Relaxed structures: Fm-3m ThO2(111) on Fd-3m Si(111)

1 cell of ThO2(111) on 1 of Si(111), with [1-10] along [10-1]; the film is strained by −2.8% and −2.8% in the plane and +3.3% along its normal. The learned potential PET-MAD placed the film on the substrate, for up to three pairs of terminations. DFT then relaxed up to 6 Å on each side of the interface, with the rest of the substrate held and the rest of the film rigid, and the same atoms of each slab alone.

The interface (1 H, 12 O, 16 Si and 6 Th atoms), relaxed in r2SCAN+rVV10:
35
Lattice="3.8403 0 0 -1.9202 3.3258 0 0 0 57.6" pbc="T T F"
H 0.012 0.006 6.686
Si 0.009 0.004 8.18
Si 1.928 1.111 8.936
Si 1.929 1.112 11.285
Si 0.01 2.22 12.064
Si 0 2.217 14.411
Si 0 0 15.195
Si 0 0 17.547
Si 1.92 1.109 18.33
Si 1.92 1.109 20.682
Si 0 2.217 21.466
Si 0 2.217 23.818
Si 0 0 24.602
Si 1.919 3.325 26.961
Si 1.918 1.109 27.717
Si 1.901 1.118 30.068
Si -0.02 2.227 30.707
O -0.015 2.224 32.453
Th 1.906 1.115 33.436
O 3.828 0.005 34.213
O 1.904 1.116 35.838
Th 3.826 0.006 36.708
O -0.015 2.223 37.559
O 3.825 0.006 39.173
Th -0.015 2.224 40.027
O 1.905 1.115 40.88
O -0.015 2.224 42.507
Th 1.905 1.115 43.361
O 3.825 0.007 44.214
O 1.905 1.115 45.841
Th 3.824 0.006 46.707
O -0.015 2.224 47.566
O 3.826 0.009 49.091
Th -0.015 2.224 49.972
O 1.902 1.116 50.779

The strained slab of Fm-3m ThO2(111) alone (12 O and 6 Th atoms), relaxed in r2SCAN+rVV10:
18
Lattice="3.8403 0 0 -1.9202 3.3258 0 0 0 32" pbc="T T F"
O -0.019 2.225 6.892
Th 1.901 1.116 7.716
O 3.821 0.007 8.576
O 1.901 1.116 10.149
Th 3.821 0.007 11.009
O -0.02 2.224 11.859
O 3.821 0.007 13.481
Th -0.019 2.224 14.335
O 1.901 1.116 15.188
O -0.019 2.225 16.815
Th 1.901 1.116 17.669
O 3.821 0.008 18.522
O 1.901 1.116 20.149
Th 3.82 0.007 21.015
O -0.019 2.225 21.874
O 3.822 0.01 23.399
Th -0.019 2.225 24.279
O 1.898 1.117 25.087
